Relaxed crystal structures

ScFe6Ga6 (Immm), relaxed in PBE:
{"group": "Immm", "cell": {"a": 4.987, "b": 8.429, "c": 8.589}, "sites": [["Sc", "2a", 0, 0, 0], ["Fe", "4h", 0, 0.256, 0.5], ["Fe", "8k", 0.25, 0.25, 0.25], ["Ga", "4g", 0, 0.3258, 0], ["Ga", "4i", 0, 0, 0.3405], ["Ga", "4j", 0.5, 0, 0.1763]]}

Fe2MnGa (Fm-3m), relaxed in PBE:
{"group": "Fm-3m", "cell": {"a": 5.686}, "sites": [["Ga", "4a", 0, 0, 0], ["Mn", "4b", 0.5, 0.5, 0.5], ["Fe", "8c", 0.25, 0.25, 0.25]]}

Ni2FeGa (Fm-3m), relaxed in PBE:
{"group": "Fm-3m", "cell": {"a": 5.761}, "sites": [["Ga", "4a", 0, 0, 0], ["Fe", "4b", 0.5, 0.5, 0.5], ["Ni", "8c", 0.25, 0.25, 0.25]]}

VFe5Ga2 (I41/amd), relaxed in PBE:
{"group": "I4_1/amd", "origin": 1, "cell": {"a": 5.702, "c": 11.412}, "sites": [["Fe", "4a", 0, 0, 0], ["V", "4b", 0, 0, 0.5], ["Ga", "8e", 0, 0, 0.2513], ["Fe", "16f", 0.2475, 0.25, 0.125]]}

Fe3Co8Ga (Immm), relaxed in PBE:
{"group": "Immm", "cell": {"a": 4.005, "b": 12.036, "c": 5.697}, "sites": [["Ga", "2a", 0, 0, 0], ["Co", "4g", 0, 0.3327, 0], ["Fe", "2c", 0.5, 0.5, 0], ["Fe", "4h", 0, 0.3326, 0.5], ["Co", "4j", 0.5, 0, 0.2552], ["Co", "8l", 0, 0.1681, 0.2525]]}

FeNi6Ga (Fm-3m), relaxed in PBE:
{"group": "Fm-3m", "cell": {"a": 7.127}, "sites": [["Fe", "4a", 0, 0, 0], ["Ga", "4b", 0.5, 0.5, 0.5], ["Ni", "24d", 0, 0.25, 0.25]]}

Ti4Fe9Ga3 (Pm-3m), relaxed in PBE:
{"group": "Pm-3m", "cell": {"a": 5.808}, "sites": [["Fe", "1a", 0, 0, 0], ["Ga", "3c", 0, 0.5, 0.5], ["Ti", "1b", 0.5, 0.5, 0.5], ["Ti", "3d", 0.5, 0, 0], ["Fe", "8g", 0.2449, 0.2449, 0.2449]]}
